Relaxed surfaces of CuGaHg2S4 (I-42m)

Miller indices refer to the conventional cell with roughly a = 5.6 Å, c = 11.1 Å. A slab's termination, or an adsorbate's site, needn't be the most stable one. Unless it was free, the lattice is the bulk crystal's, which may come from another functional.

A (001) slab (3 Cu, 3 Ga, 6 Hg and 12 S atoms), relaxed in r2SCAN+rVV10:
24
Lattice="5.5095 0 0 0 5.5095 0 0 0 31.3232" pbc="T T F"
Hg 0 2.755 8.247
S 3.832 1.197 8.6
S 1.678 4.312 8.6
Cu 0 0 9.799
Ga 2.755 2.755 9.955
S 1.328 1.393 11.154
S 4.181 4.116 11.154
Hg 2.755 0 12.74
Hg 0 2.755 12.851
S 4.116 1.36 14.437
S 1.394 4.15 14.437
Ga 0 0 15.662
Cu 2.755 2.755 15.662
S 1.394 1.36 16.886
S 4.116 4.15 16.886
Hg 0 2.755 18.472
Hg 2.755 0 18.583
S 4.181 1.393 20.169
S 1.328 4.116 20.169
Ga 2.755 2.755 21.368
Cu 0 0 21.524
S 1.678 1.197 22.723
S 3.832 4.312 22.723
Hg 0 2.755 23.076

A (101) slab (6 Cu, 6 Ga, 12 Hg and 24 S atoms), relaxed in r2SCAN+rVV10:
48
Lattice="5.5095 0 0 0 12.7115 0 0 0 29.0353" pbc="T T F"
S 0.828 4.499 7.514
S 3.958 10.932 7.634
Cu 0.058 12.264 8.082
Hg 2.639 3.622 8.658
S 1.729 0.697 8.758
S 4.132 6.915 8.769
Hg 5.25 9.107 8.757
Ga 0.022 5.255 9.466
Ga 2.828 11.555 9.516
S 1.489 9.848 10.344
S 4.247 3.485 10.38
Hg 0.092 1.272 10.582
Hg 2.846 7.689 10.813
S 1.399 5.67 11.285
S 4.179 12.024 11.337
Cu 2.758 3.949 12.084
Cu 0.045 10.337 12.083
S 1.33 2.26 12.676
S 4.162 8.638 12.776
Hg 2.751 0.244 13.234
Hg 0.004 6.523 13.239
S 4.137 4.478 13.844
S 1.415 10.857 13.845
Ga 0.014 2.758 14.492
Ga 2.769 9.145 14.543
S 4.169 1.047 15.191
S 1.382 7.425 15.191
Hg 2.759 5.38 15.796
Hg 5.506 11.659 15.801
S 1.407 3.265 16.259
S 4.084 9.643 16.359
Cu 2.799 1.566 16.952
Cu 0.004 7.955 16.951
S 1.425 12.591 17.698
S 4.154 6.234 17.75
Hg 0.091 4.214 18.222
Hg 2.847 10.631 18.453
S 4.244 2.056 18.691
S 1.492 8.418 18.655
Ga 0.073 0.348 19.519
Ga 2.777 6.649 19.569
Hg 2.495 2.797 20.278
S 1.377 4.988 20.266
S 4.483 11.207 20.278
Hg 5.393 8.281 20.377
Cu 2.813 12.351 20.953
S 1.203 0.971 21.402
S 3.582 7.405 21.522

A (102) slab (6 Cu, 6 Ga, 12 Hg and 24 S atoms), relaxed in r2SCAN+rVV10:
48
Lattice="5.5095 0 0 0 15.8949 0 0 0 24.3581" pbc="T T F"
S 4.35 1.845 6.819
S 4.066 6.216 7.108
S 4.384 9.806 7.056
S 3.916 14.12 7.252
Hg 5.156 4.014 7.536
Hg 5.186 12.108 7.748
Cu 5.166 0.018 7.758
Ga 5.267 7.903 7.819
Hg 2.844 1.996 8.777
Hg 2.746 10.052 9.022
Cu 2.911 5.979 9.096
S 1.501 7.84 9.187
Ga 2.801 14.06 9.223
S 1.39 15.851 9.177
S 1.504 4.168 9.31
S 1.478 12.158 9.478
S 4.32 5.991 10.943
S 4.205 13.92 11.059
S 4.106 2.383 11.176
Ga 0.127 4.083 11.16
Hg 5.405 0.261 11.291
S 4.141 10.233 11.279
Cu 0.04 12.049 11.294
Hg 0.062 8.178 11.425
Hg 2.817 6.116 12.933
Cu 2.795 2.245 13.064
S 1.387 4.06 13.079
Hg 2.651 14.033 13.067
Ga 2.882 10.211 13.198
S 1.351 11.911 13.182
S 1.45 0.374 13.299
S 1.565 8.302 13.415
S 4.233 2.136 14.88
S 4.259 10.125 15.048
Ga 0.047 0.234 15.135
S 4.255 6.453 15.171
S 4.145 14.338 15.181
Hg 5.501 4.242 15.336
Cu 0.156 8.314 15.262
Hg 0.089 12.298 15.582
Ga 2.513 6.39 16.539
Hg 2.431 2.185 16.61
Cu 2.411 14.276 16.6
Hg 2.402 10.28 16.822
S 1.161 0.173 17.106
S 1.312 8.078 17.25
S 1.629 4.488 17.302
S 1.595 12.449 17.539

A (001) slab (4 Cu, 4 Ga, 8 Hg and 16 S atoms), relaxed in r2SCAN+rVV10 with the first 10 atoms held:
32
Lattice="5.5095 0 0 0 5.5095 0 0 0 37.051" pbc="T T F"
Ga 0 0 15.662
Cu 2.755 2.755 15.662
S 1.376 1.376 16.885
S 4.133 4.133 16.885
Hg 2.755 0 18.525
Hg 0 2.755 18.525
S 4.131 1.379 20.166
S 1.379 4.131 20.166
Cu 0 0 21.389
Ga 2.755 2.755 21.389
Hg 0 2.755 8.254
S 3.832 1.196 8.602
S 1.678 4.314 8.602
Cu 0 0 9.804
Ga 2.755 2.755 9.957
S 1.325 1.397 11.156
S 4.184 4.113 11.156
Hg 2.755 0 12.732
Hg 0 2.755 12.863
S 4.11 1.354 14.438
S 1.4 4.156 14.438
S 1.355 1.401 22.613
S 4.154 4.109 22.613
Hg 2.755 0 24.188
Hg 0 2.755 24.319
S 4.08 1.358 25.895
S 1.43 4.152 25.895
Ga 0 0 27.094
Cu 2.755 2.755 27.247
S 1.077 1.559 28.449
S 4.433 3.95 28.449
Hg 2.755 0 28.797
